Relaxed structures from a DFT study of one triplet O2 molecule in organosilicate glass (SiCOH) with one methyl group to each Si (modelled as Si22C22O33H66)

They can include metastable forms, forms that only their symmetry keeps from distorting, and reference structures, such as a clean host or a free molecule. Many lattices were held, and may come from another functional. Learned potentials proposed many of the starting structures, and made any amorphous part.

A cell of the film with one added O2 (22 C, 66 H, 35 O and 22 Si atoms, net moment 2 μB), relaxed in r2SCAN+rVV10:
145
Lattice="12.3945 -0.1529 0.0934 -0.1521 12.0076 0.1371 0.0972 0.1353 11.3159" pbc="T T T"
H 4.53 3.806 0.115
H 4.962 2.094 0.234
H 12.143 2.679 0.433
H 11.251 10.885 0.367
C 5.347 11.147 0.426
H 1.173 0.593 0.49
H 6.199 3.342 0.453
Si 0.145 5.233 0.454
H 5.004 10.112 0.525
Si 7.193 11.252 0.505
H 7.595 1.663 0.688
C 5.156 3.085 0.652
C 5.635 6.826 0.758
H 4.582 6.541 0.883
H 2.6 1.491 1.017
H 9.161 3.477 0.974
H 9.718 7.219 0.956
C 9.095 8.113 1.069
C 1.99 0.604 1.216
H 8.38 5.054 1.159
H 6.25 6.058 1.238
C 0.63 8.692 1.169
H 0.988 9.724 1.23
H 2.459 11.727 1.183
H 4.899 11.737 1.234
O 1.552 5.112 1.264
H 5.784 7.76 1.312
H 11.966 8.533 1.539
O 11.379 5.455 1.626
H 9.687 8.871 1.591
C 8.842 4.226 1.707
H 8.256 7.868 1.729
H 1.173 8.104 1.918
O 7.675 10.848 2.013
Si 4.765 3.177 2.448
H 8.082 3.782 2.353
H 3.844 8.927 2.493
O 3.309 3.846 2.682
Si 10.288 4.833 2.665
Si 2.166 4.973 2.747
H 9.186 1.529 2.786
Si 1.316 0.65 2.928
O 4.707 1.702 3.143
O 0.52 2.049 3.138
O 5.877 4.073 3.226
O 2.787 6.394 3.179
O 9.987 10.602 3.266
O 0.137 11.427 3.28
Si 8.463 11.192 3.38
O 10.96 3.604 3.5
C 8.633 0.998 3.566
H 7.614 1.403 3.598
C 4.001 8.905 3.577
O 9.891 6.013 3.71
H 11.6 8.085 3.702
O 1.044 4.541 3.828
H 5.011 9.28 3.772
O 2.508 0.507 4.034
Si -0.002 3.299 4.032
H 3.282 9.596 4.031
Si 3.776 7.188 4.198
Si 11.347 10.51 4.17
O 5.206 6.41 4.266
Si 3.9 1.209 4.486
H 9.125 1.232 4.515
Si 6.016 5.037 4.523
C 11.839 8.768 4.52
H 0.521 8.862 4.621
O 7.682 10.421 4.588
O 7.571 5.349 4.727
O 8.36 7.881 4.742
Si 8.848 6.341 4.912
H 5.087 11.186 4.974
C 4.968 0.055 5.43
O 3.518 2.523 5.378
H 11.32 8.4 5.41
Si 7.976 9.197 5.621
O 11.044 11.312 5.573
H 5.906 0.55 5.709
O 3.12 7.172 5.681
O 5.457 4.273 5.84
C 12.241 2.701 5.898
H 11.572 1.842 6.008
H 0.279 6.084 6.055
H 5.643 8.588 6.144
H 0.829 2.577 6.202
H 11.854 3.533 6.494
Si 4.127 3.566 6.472
O 9.269 9.591 6.531
H 4.323 11.722 6.482
C 9.551 6.063 6.587
O 3.011 4.711 6.739
H 9.87 5.023 6.715
C 6.532 8.889 6.707
H 8.69 0.582 6.807
H 10.402 6.713 6.804
Si 2.559 6.266 6.918
Si 10.256 10.827 6.919
C 0.73 6.392 7.004
H 0.433 7.428 7.203
H 3.69 9.676 7.168
H 8.785 6.271 7.342
H 6.282 9.773 7.302
H 6.768 8.09 7.417
C 9.433 0.202 7.517
H 10.064 1.041 7.829
H 5.275 1.837 7.763
H 0.322 5.775 7.811
H 2.063 9.756 7.866
C 4.54 2.616 7.995
O 11.368 10.265 7.963
C 3.13 9.702 8.107
H 6.263 5.731 8.268
O 3.252 6.839 8.27
H 3.64 2.118 8.373
H 8.741 11.843 8.536
H 3.401 10.616 8.647
H 4.951 3.234 8.793
Si 3.498 8.21 9.12
C 6.019 5.586 9.327
H 4.992 5.213 9.371
Si 11.303 9.79 9.519
O 9.272 4.766 9.643
O 5.034 8.229 9.638
H 6.688 4.82 9.728
O 9.934 8.946 9.735
O 0.19 8.981 9.662
O 9.921 5.771 9.91
O 7.61 7.796 10.049
H 7.761 1.408 10.28
H 0.766 3.526 10.252
Si 6.117 7.172 10.269
H 11.408 3.617 10.405
O 2.547 8.145 10.442
H 12.283 11.841 10.415
H 10.519 11.929 10.409
C 11.369 11.273 10.617
O 0.392 6.596 10.722
Si 8.652 8.84 10.729
Si 0.967 8.124 10.807
O 7.958 10.315 10.786
H 5.063 11.661 10.786
C 12.32 3.616 11.005
C 8.072 1.076 11.277
H 9.166 1.111 11.322

A cell of the film with one added O2 (22 C, 66 H, 35 O and 22 Si atoms, net moment 2 μB), relaxed in r2SCAN+rVV10:
145
Lattice="12.3945 -0.1529 0.0934 -0.1521 12.0076 0.1371 0.0972 0.1353 11.3159" pbc="T T T"
H 4.579 3.782 0.136
H 5.023 2.076 0.273
H 11.827 2.76 0.362
H 11.291 10.86 0.389
C 5.442 11.095 0.383
H 1.102 0.787 0.536
H 6.252 3.338 0.475
Si 0.105 5.262 0.517
H 5.113 10.053 0.456
Si 7.286 11.225 0.504
H 7.65 1.64 0.686
C 5.211 3.074 0.68
C 5.751 6.715 0.746
H 4.703 6.404 0.855
H 9.211 3.478 1.042
H 9.804 7.2 1.011
H 2.547 1.648 1.071
C 9.187 8.098 1.109
H 2.42 11.888 1.076
C 1.954 0.739 1.22
H 8.473 5.08 1.179
C 0.839 8.758 1.167
H 1.288 9.755 1.187
H 4.964 11.663 1.19
O 1.536 5.015 1.261
H 6.376 5.974 1.254
H 5.861 7.663 1.286
H 12.183 8.707 1.55
H 9.785 8.859 1.622
C 8.889 4.246 1.754
O 11.412 5.512 1.756
H 8.343 7.87 1.769
H 1.336 8.148 1.929
O 7.741 10.833 2.022
H 8.092 3.831 2.376
H 3.952 8.902 2.431
Si 4.811 3.179 2.474
O 3.33 3.804 2.685
Si 2.186 4.934 2.737
H 9.211 1.533 2.8
Si 10.32 4.822 2.753
Si 1.372 0.638 2.964
O 2.825 6.365 3.118
O 4.804 1.715 3.191
O 5.892 4.122 3.244
O 0.577 2 3.33
O 10.055 10.614 3.278
O 0.218 11.388 3.287
Si 8.525 11.185 3.391
O 11.009 3.557 3.513
C 4.008 8.901 3.525
C 8.672 0.99 3.582
H 7.648 1.379 3.627
H 11.663 8.075 3.656
O 1.08 4.539 3.848
H 4.991 9.294 3.804
O 9.907 5.938 3.857
H 3.243 9.589 3.899
O 2.629 0.424 3.981
Si 0.035 3.308 4.112
Si 3.762 7.194 4.163
Si 11.416 10.49 4.177
O 5.195 6.432 4.316
Si 3.969 1.177 4.499
H 9.171 1.225 4.527
C 11.872 8.734 4.503
Si 5.997 5.053 4.567
O 7.75 10.405 4.596
H 0.544 8.809 4.65
O 7.545 5.356 4.833
O 8.406 7.863 4.807
Si 8.845 6.315 5.026
H 5.264 11.231 5.025
O 3.504 2.463 5.392
H 11.309 8.349 5.358
C 5.038 0.058 5.484
O 3.042 7.21 5.618
O 11.136 11.282 5.591
Si 8.034 9.201 5.654
O 5.4 4.26 5.85
H 5.91 0.604 5.863
C 12.227 2.847 6.001
H 0.213 6.185 6.13
H 11.668 1.918 6.156
H 5.702 8.6 6.167
H 0.812 2.901 6.383
Si 4.045 3.574 6.452
H 11.693 3.666 6.491
H 4.34 11.659 6.478
O 2.899 4.715 6.572
O 9.328 9.601 6.56
C 9.521 6.06 6.718
C 6.581 8.921 6.735
H 8.834 0.625 6.837
O 1.641 0.223 6.852
H 9.777 5.009 6.887
Si 2.532 6.276 6.857
H 10.412 6.665 6.902
Si 10.344 10.814 6.94
C 0.72 6.471 7.057
H 3.8 9.617 7.198
H 0.463 7.514 7.277
H 6.318 9.82 7.303
C 9.558 0.21 7.548
H 8.779 6.345 7.473
H 6.81 8.142 7.468
H 10.213 1.021 7.88
H 0.332 5.856 7.876
H 2.172 9.656 7.896
O 1.418 0.65 7.978
O 11.448 10.23 7.982
H 3.92 1.766 8.104
C 4.381 2.758 8.076
C 3.239 9.602 8.136
H 6.467 5.671 8.243
O 3.346 6.739 8.188
H 5.455 2.639 8.252
H 8.847 11.853 8.556
H 3.498 10.498 8.712
H 3.968 3.335 8.908
Si 3.599 8.073 9.096
C 6.312 5.479 9.311
H 5.368 4.939 9.406
Si 11.406 9.771 9.543
O 5.131 8.056 9.616
H 7.118 4.823 9.658
O 0.325 9.002 9.682
O 10.06 8.894 9.78
O 7.72 7.774 10.074
H 0.485 3.592 10.196
H 7.858 1.382 10.281
Si 6.262 7.062 10.264
H 11.177 3.909 10.426
O 2.634 7.982 10.407
H 10.61 11.921 10.41
H -0.02 11.963 10.382
C 11.446 11.254 10.641
H 5.176 11.62 10.741
O 0.372 6.644 10.814
Si 1.073 8.117 10.825
Si 8.763 8.812 10.758
O 8.086 10.296 10.798
C 12.096 3.736 10.996
C 8.152 1.056 11.285
H 9.244 1.104 11.352

A cell of the film with one added O2 (22 C, 66 H, 35 O and 22 Si atoms, net moment 2 μB), relaxed in r2SCAN+rVV10:
145
Lattice="12.3945 -0.1529 0.0934 -0.1521 12.0076 0.1371 0.0972 0.1353 11.3159" pbc="T T T"
H 4.45 3.743 0.145
H 4.992 2.068 0.313
H 11.761 2.681 0.406
H 11.435 10.865 0.358
H 1.138 0.702 0.482
H 6.15 3.4 0.48
Si 0.019 5.193 0.5
H 5.068 10.01 0.529
C 5.351 11.069 0.54
Si 7.197 11.251 0.551
C 5.127 3.084 0.698
C 5.722 6.725 0.728
H 7.572 1.664 0.767
H 4.682 6.39 0.835
H 2.535 1.623 1.046
H 9.729 7.223 0.961
H 9.114 3.451 1.06
H 8.407 5.07 1.15
C 9.123 8.128 1.08
C 0.806 8.672 1.117
H 1.288 9.655 1.121
H 2.456 11.86 1.132
C 1.957 0.707 1.206
O 1.464 4.974 1.224
H 6.361 6.008 1.253
H 5.806 7.684 1.252
H 4.936 11.522 1.449
H 12.156 8.659 1.506
H 9.736 8.873 1.598
C 8.798 4.241 1.75
O 11.341 5.456 1.746
H 8.286 7.899 1.747
H 1.289 8.056 1.882
O 7.699 10.848 2.05
H 3.839 8.843 2.244
H 7.986 3.857 2.371
Si 4.731 3.193 2.492
O 3.242 3.797 2.712
Si 2.09 4.92 2.714
H 9.191 1.556 2.808
Si 10.227 4.818 2.752
Si 1.292 0.661 2.922
O 2.713 6.361 3.077
O 4.731 1.728 3.206
O 0.433 2.013 3.182
O 0.17 11.386 3.248
O 5.798 4.147 3.265
C 3.932 8.901 3.333
O 10.005 10.623 3.284
Si 8.485 11.212 3.412
C 8.644 1.018 3.589
H 7.622 1.414 3.627
O 10.879 3.57 3.572
H 11.627 8.081 3.621
H 4.935 9.28 3.56
H 3.197 9.629 3.693
O 0.963 4.527 3.801
O 9.819 5.974 3.813
O 2.495 0.53 4.011
Si 3.653 7.242 4.076
Si 12.333 3.129 4.158
Si 11.378 10.491 4.158
O 5.068 6.466 4.3
Si 3.893 1.185 4.509
H 9.137 1.256 4.537
C 11.826 8.733 4.475
Si 5.902 5.109 4.568
H 0.494 8.802 4.641
O 7.706 10.454 4.628
O 7.447 5.449 4.801
O 8.407 7.925 4.808
H 5.047 11.132 4.867
Si 8.781 6.358 5
H 11.246 8.346 5.318
O 3.521 2.445 5.473
O 2.906 7.377 5.515
C 4.768 11.959 5.525
O 11.119 11.279 5.576
H 5.85 0.408 5.742
Si 7.995 9.241 5.672
C 12.237 2.715 5.941
O 5.335 4.331 5.877
H 11.501 1.92 6.092
H 0.075 6.268 6.052
H 5.664 8.608 6.077
H 0.813 2.504 6.2
O 2.772 4.835 6.257
Si 3.925 3.701 6.418
H 4.233 11.55 6.386
H 11.954 3.583 6.544
O 9.265 9.667 6.599
C 9.46 6.043 6.681
Si 2.415 6.363 6.699
C 6.522 8.883 6.7
H 9.782 5.002 6.791
H 8.912 0.727 6.912
H 10.309 6.692 6.91
Si 10.342 10.839 6.942
C 0.611 6.543 6.966
H 0.351 7.578 7.217
H 3.803 9.659 7.269
H 6.239 9.728 7.332
H 8.694 6.237 7.441
H 6.73 8.043 7.371
C 9.652 0.276 7.582
H 0.26 5.908 7.787
H 2.127 9.62 7.843
H 10.363 1.054 7.878
O 3.27 6.709 8.044
O 11.446 10.212 7.958
C 4.023 3.157 8.173
C 3.175 9.569 8.159
H 6.455 5.57 8.272
H 3.3 2.353 8.35
H 5.014 2.786 8.444
O 6.404 11.892 8.54
O 5.409 0.283 8.564
H 8.972 11.95 8.62
H 3.773 3.989 8.837
H 3.369 10.426 8.813
Si 3.52 7.987 9.034
C 6.442 5.434 9.359
Si 11.381 9.766 9.522
H 5.631 4.743 9.591
O 5.048 7.935 9.556
H 7.384 4.955 9.653
O 0.246 8.924 9.654
O 9.984 8.979 9.768
O 7.643 7.854 10.041
H 0.39 3.493 10.213
Si 6.239 7.046 10.243
O 2.543 7.83 10.329
H 0.021 11.966 10.274
H 7.701 1.442 10.35
H 10.652 11.919 10.443
H 11.079 3.794 10.458
C 11.505 11.254 10.608
Si 8.688 8.875 10.744
O 0.258 6.561 10.775
Si 0.995 8.017 10.777
O 7.995 10.351 10.815
C 12.009 3.643 11.017
H 4.972 11.678 10.994
C 8.033 1.092 11.333
H 9.129 1.127 11.351

A cell of the film (22 C, 66 H, 33 O and 22 Si atoms), relaxed in r2SCAN+rVV10:
143
Lattice="12.3945 -0.1529 0.0934 -0.1521 12.0076 0.1371 0.0972 0.1353 11.3159" pbc="T T T"
H 4.575 3.775 0.14
H 5.018 2.069 0.271
H 11.377 10.89 0.313
C 5.404 11.118 0.311
H 11.779 2.735 0.37
H 5.071 10.075 0.361
H 1.119 0.724 0.478
H 6.242 3.33 0.505
Si 0.043 5.243 0.514
Si 7.246 11.234 0.472
H 7.638 1.65 0.656
C 5.198 3.063 0.69
C 5.749 6.698 0.742
H 4.702 6.39 0.859
H 2.522 1.634 1.044
H 9.792 7.212 0.981
H 9.174 3.439 1.068
C 9.172 8.108 1.079
C 0.823 8.751 1.122
H 1.298 9.737 1.122
H 4.914 11.673 1.119
H 2.441 11.872 1.098
C 1.945 0.715 1.194
O 1.484 5 1.238
H 8.447 5.05 1.151
H 6.377 5.959 1.248
H 5.865 7.649 1.276
H 12.172 8.733 1.512
H 9.769 8.873 1.586
H 8.334 7.879 1.745
C 8.845 4.226 1.755
O 11.368 5.492 1.768
H 1.31 8.141 1.89
O 7.657 10.834 2.001
H 3.969 8.842 2.33
H 8.035 3.834 2.373
Si 4.763 3.156 2.475
O 3.287 3.798 2.659
Si 2.137 4.921 2.713
H 9.139 1.537 2.781
Si 10.26 4.826 2.764
Si 1.294 0.643 2.915
O 2.77 6.355 3.091
O 4.715 1.683 3.175
O 0.474 2.009 3.216
O 9.975 10.623 3.249
O 0.139 11.391 3.215
O 5.839 4.074 3.281
C 4.011 8.875 3.424
Si 8.445 11.191 3.368
C 8.591 0.995 3.558
H 7.568 1.387 3.593
O 10.935 3.587 3.579
H 11.583 8.079 3.581
H 4.995 9.264 3.706
O 1.034 4.516 3.823
O 9.82 5.969 3.827
H 3.248 9.584 3.765
O 2.505 0.455 3.993
Si 3.719 7.196 4.115
Si 11.349 10.491 4.123
Si 12.381 3.135 4.179
O 5.127 6.399 4.314
C 11.804 8.732 4.43
Si 3.873 1.175 4.491
H 9.082 1.231 4.508
Si 5.938 5.03 4.589
H 0.478 8.801 4.566
O 7.675 10.412 4.578
O 7.484 5.346 4.85
O 8.308 7.864 4.802
Si 8.774 6.324 5.017
H 5.089 11.177 5.05
H 11.249 8.342 5.288
O 3.442 2.479 5.372
C 4.917 0.042 5.485
O 11.099 11.276 5.546
O 2.98 7.287 5.559
Si 7.968 9.216 5.641
H 5.822 0.564 5.818
O 5.341 4.254 5.884
C 12.252 2.733 5.963
H 11.502 1.949 6.104
H 0.144 6.248 6.107
H 0.816 2.512 6.242
H 5.645 8.626 6.192
Si 3.94 3.611 6.428
O 2.814 4.777 6.448
O 9.283 9.607 6.519
H 4.226 11.703 6.508
H 11.97 3.607 6.557
C 9.49 6.076 6.693
C 6.53 8.958 6.746
H 8.821 0.623 6.83
H 9.835 5.044 6.826
Si 2.476 6.334 6.786
H 10.332 6.746 6.884
Si 10.319 10.804 6.9
C 0.67 6.547 7.02
H 0.422 7.595 7.225
H 3.784 9.648 7.232
H 6.273 9.867 7.299
C 9.548 0.198 7.531
H 8.738 6.279 7.464
H 6.768 8.191 7.49
H 10.208 1.004 7.867
H 0.293 5.95 7.857
H 2.161 9.71 7.94
O 11.428 10.197 7.924
C 4.139 2.838 8.092
O 3.324 6.748 8.113
H 3.465 1.979 8.181
H 6.474 5.641 8.242
C 3.228 9.616 8.171
H 5.162 2.486 8.263
H 8.841 11.834 8.538
H 3.52 10.481 8.777
H 3.885 3.541 8.89
Si 3.566 8.047 9.074
C 6.333 5.454 9.312
H 5.41 4.881 9.418
Si 11.387 9.758 9.491
O 5.091 8.007 9.611
O 0.289 8.967 9.642
H 7.163 4.826 9.659
O 10.027 8.91 9.746
O 7.688 7.783 10.055
H 0.406 3.58 10.188
H -0.02 11.981 10.233
H 7.873 1.384 10.255
Si 6.247 7.042 10.256
H 11.096 3.879 10.448
O 2.581 7.905 10.366
H 10.608 11.913 10.364
C 11.466 11.262 10.559
Si 8.736 8.82 10.732
H 5.158 11.661 10.669
O 0.293 6.624 10.807
Si 1.026 8.082 10.791
O 8.058 10.303 10.778
C 12.027 3.714 11.002
C 8.141 1.057 11.265
H 9.233 1.086 11.353

A cell of the film with one added O2 (22 C, 66 H, 35 O and 22 Si atoms, net moment 2 μB), relaxed in r2SCAN+rVV10:
145
Lattice="11.8319 -0.1017 0.5703 -0.1065 12.2159 -0.0664 0.5727 -0.072 11.2829" pbc="T T T"
H 1.588 7.694 0.244
H 5.969 5.293 0.275
Si 1.659 0.941 0.43
H 2.554 6.222 0.485
O 5.119 1.813 0.665
H 8.26 4.072 0.788
O 1.276 11.615 0.805
H 11.144 1.463 0.942
O 11.511 5.09 0.914
H 4.712 6.38 0.871
C 1.862 6.92 0.966
C 5.33 5.516 1.135
Si 7.267 11.218 1.126
H 4.67 4.661 1.315
O 7.196 9.609 1.342
H 9.711 11.443 1.344
Si 0.386 6.008 1.57
Si 8.172 8.346 1.635
H 8.985 0.77 1.707
O 2.061 1.818 1.743
H 3.313 9.552 1.711
H 2.392 7.388 1.8
O 0.057 9.492 1.765
C 8.833 11.906 1.805
O 5.965 11.9 1.862
Si 5.577 1.222 2.1
Si 1.144 10.652 2.113
O 7.311 7.168 2.292
H 9.787 3.158 2.565
Si 6.338 5.915 2.618
C 2.805 10.003 2.57
O 6.79 2.098 2.675
O 0.841 4.929 2.697
O 9.323 8.823 2.671
O 11.123 6.907 2.804
H 3.442 10.823 2.927
H 8.892 11.723 2.883
O 4.291 1.288 3.097
Si 2.828 1.998 3.149
O 7.275 4.678 3.073
Si 10.828 8.462 3.169
H 2.751 9.262 3.375
O 0.508 11.505 3.355
O 2.986 3.575 3.479
C 9.389 2.914 3.556
Si 7.559 3.18 3.638
H 6.017 9.853 3.636
H 9.67 1.883 3.79
Si 1.901 4.732 3.908
O 5.403 6.315 3.883
O 2.759 6.101 4.129
O 1.958 1.35 4.34
H 9.892 3.577 4.27
H 7.048 8.66 4.435
C 6.438 9.552 4.6
H 0.187 8.956 4.711
Si 1.024 0.086 4.773
Si 4.151 6.508 4.886
H 7.095 10.357 4.948
C 10.972 8.744 4.982
H 0.319 3.39 5.191
C 6.867 2.98 5.344
H 5.776 3.059 5.315
O 4.058 8.086 5.268
H 10.446 9.658 5.277
C 0.964 4.244 5.417
H 10.547 7.909 5.545
H 10.709 1.199 5.623
O 1.788 11.355 5.694
H 4.15 1.329 5.823
H 7.114 1.993 5.753
H 0.329 5.066 5.763
Si 5.098 9.228 5.807
H 7.245 3.737 6.038
O 4.276 10.588 6.079
C 11.354 0.562 6.234
H 1.625 3.951 6.238
H 4.257 4.411 6.193
H 8.328 7.628 6.25
C 4.345 5.481 6.409
H 9.108 6.041 6.369
H 7.345 6.173 6.396
H 10.655 11.923 6.512
O 1.344 7.3 6.618
C 8.27 6.648 6.734
Si 3.078 11.496 6.705
C 3.812 1.021 6.816
H 5.312 5.643 6.894
H 11.649 1.136 7.12
H 3.569 5.74 7.135
H 7.164 11.616 7.089
H 3.052 1.733 7.158
O 0.839 8.263 7.18
O 5.739 8.697 7.204
H 9.67 3.391 7.329
H 4.668 1.076 7.496
H 8.417 10.616 7.848
H 8.595 0.167 8.049
H 8.276 2.549 8.026
C 7.813 11.524 7.968
H 1.624 5.313 8.107
C 9.283 2.922 8.241
H 2.213 9.852 8.328
C 2.587 10.878 8.375
H 9.921 2.061 8.467
Si 8.348 6.826 8.569
H 4.442 3.109 8.675
Si 5.796 8.569 8.82
H 1.79 11.498 8.797
O 9.73 7.605 8.942
H 3.383 8.051 9.066
H 3.427 10.911 9.076
H 1.906 3.981 9.229
C 1.721 5.058 9.165
O 7.115 7.694 9.167
O 8.308 5.374 9.303
H 11.577 9.964 9.316
H 4.424 6.64 9.358
H 5.963 3.55 9.467
C 4.326 7.72 9.511
O 5.925 10.045 9.493
Si 6.791 11.42 9.495
O 5.86 0.456 9.629
C 4.953 3.16 9.64
H 2.594 5.579 9.562
Si 9.268 4.097 9.67
O 10.794 4.63 9.895
C 11.032 9.778 10.245
H 4.426 3.89 10.264
Si 10.483 8.026 10.325
H 10.166 10.45 10.265
Si 4.996 1.529 10.49
O 11.762 7.032 10.518
H 12.263 0.902 10.614
Si 12.005 5.418 10.611
H 4.269 7.902 10.586
O 3.496 0.925 10.689
H 0.836 2.615 10.684
O 7.746 11.462 10.813
C 0.714 1.56 10.943
H 11.692 10.031 11.082
H 7.662 2.987 11.22
C 8.706 3.307 11.233
H 9.323 2.423 11.436
O 9.435 7.762 11.548

A cell of the film with one added O2 (22 C, 66 H, 35 O and 22 Si atoms, net moment 2 μB), relaxed in r2SCAN+rVV10:
145
Lattice="11.8319 -0.1017 0.5703 -0.1065 12.2159 -0.0664 0.5727 -0.072 11.2829" pbc="T T T"
H 1.697 7.77 0.333
H 7.959 3.567 0.4
Si 1.761 0.95 0.453
H 2.673 6.307 0.574
O 5.211 1.955 0.688
H 4.806 6.401 0.738
O 1.146 11.643 0.677
H 11.359 1.804 0.834
O 11.679 5.136 0.888
C 5.487 5.577 0.967
H 4.904 4.653 1.05
C 1.962 6.989 1.05
Si 7.377 11.339 1.183
O 7.249 9.746 1.448
H 9.821 11.486 1.444
Si 0.478 6.046 1.586
H 9.152 0.854 1.71
Si 8.142 8.433 1.745
O 0.021 9.517 1.746
H 3.254 9.709 1.653
O 2.173 1.664 1.858
H 2.469 7.453 1.9
O 6.069 12.038 1.873
C 8.951 12.003 1.863
Si 1.055 10.738 2.031
Si 5.71 1.365 2.111
H 9.983 3.188 2.406
O 7.171 7.349 2.411
Si 6.413 5.923 2.516
C 2.742 10.163 2.508
O 6.963 2.216 2.634
O 0.889 4.945 2.71
O 7.538 4.79 2.791
O 11.161 6.915 2.776
O 9.321 8.817 2.788
H 3.363 11.004 2.844
H 8.986 11.875 2.95
O 4.478 1.419 3.164
Si 10.853 8.455 3.187
O 0.391 11.661 3.207
Si 2.938 1.919 3.255
H 2.721 9.432 3.323
C 9.6 3.026 3.42
Si 7.781 3.342 3.499
O 2.929 3.497 3.598
H 9.871 2.013 3.732
O 5.439 5.965 3.814
Si 1.906 4.721 3.952
H 10.124 3.738 4.068
H 5.953 10.524 4.079
O 2.811 6.061 4.157
O 2.193 1.113 4.443
H 7.073 9.257 4.599
Si 1.014 0.013 4.705
H 0.321 8.769 4.68
Si 4.262 6.406 4.829
O 4.299 8.017 5.034
C 11.089 8.677 4.995
C 6.353 10.002 4.955
C 7.089 3.319 5.214
H 6.001 3.426 5.174
H 10.674 9.626 5.349
C 0.941 4.341 5.471
H 10.604 7.866 5.546
O 1.508 10.981 5.469
H 6.89 10.73 5.572
H 10.973 1.483 5.661
H 7.312 2.367 5.707
H 7.49 4.126 5.834
H 0.365 5.216 5.794
H 12.069 3.423 5.858
Si 5.008 9.197 5.911
C 11.451 0.662 6.202
O 5.416 0.683 6.333
H 1.591 4.039 6.298
H 4.231 4.436 6.308
O 3.881 10.281 6.342
H 10.683 -0.088 6.415
C 4.414 5.51 6.435
H 9.118 6.26 6.375
H 7.353 6.389 6.393
H 8.338 7.849 6.362
H 1.906 7.999 6.354
O 4.498 1.48 6.47
C 8.275 6.836 6.774
Si 2.307 10.393 6.764
H 5.4 5.628 6.893
H 9.971 4.088 7.076
H 3.676 5.892 7.148
C 1.637 8.704 7.149
H 11.809 1.052 7.161
H 0.545 8.7 7.238
H 7.934 0.206 7.288
O 5.577 8.502 7.27
H 8.767 2.85 7.459
C 9.665 3.353 7.828
H 10.462 2.609 7.898
H 8.955 11.263 7.948
H 2.694 0.344 7.953
H 1.577 5.787 8.052
H 2.046 8.322 8.092
C 8.419 -0.089 8.224
C 2.144 11.595 8.158
H 1.09 11.765 8.406
H 9.06 0.733 8.549
Si 8.322 6.891 8.619
H 4.323 2.959 8.669
Si 5.89 8.739 8.847
H 1.907 4.276 8.913
C 1.714 5.346 9.044
O 9.679 7.687 9.05
O 6.417 10.254 9.058
H 2.644 11.256 9.069
O 7.041 7.667 9.244
O 8.328 5.399 9.273
H 5.756 3.661 9.441
H 11.498 10.004 9.405
Si 9.378 4.153 9.469
H 2.604 5.796 9.492
Si 7.092 11.665 9.453
C 4.814 3.135 9.632
O 6.028 0.568 9.662
H 3.991 7.468 9.737
H 3.647 9.21 9.762
H 0.745 1.422 9.945
C 4.426 8.456 9.915
O 10.805 4.738 9.989
H 4.177 3.807 10.217
C 10.963 9.855 10.348
H 7.813 2.491 10.419
Si 10.418 8.104 10.442
H 10.115 10.545 10.361
Si 5.082 1.555 10.535
Si 12.038 5.547 10.626
O 11.721 7.148 10.637
C 8.736 2.982 10.737
O 3.671 0.791 10.812
H 1.295 2.885 10.796
C 1 1.84 10.924
H 9.477 2.198 10.931
O 7.884 11.536 10.864
H 4.728 8.501 10.967
H 11.648 10.114 11.161
H 6.747 5.402 11.403
O 9.37 7.806 11.657
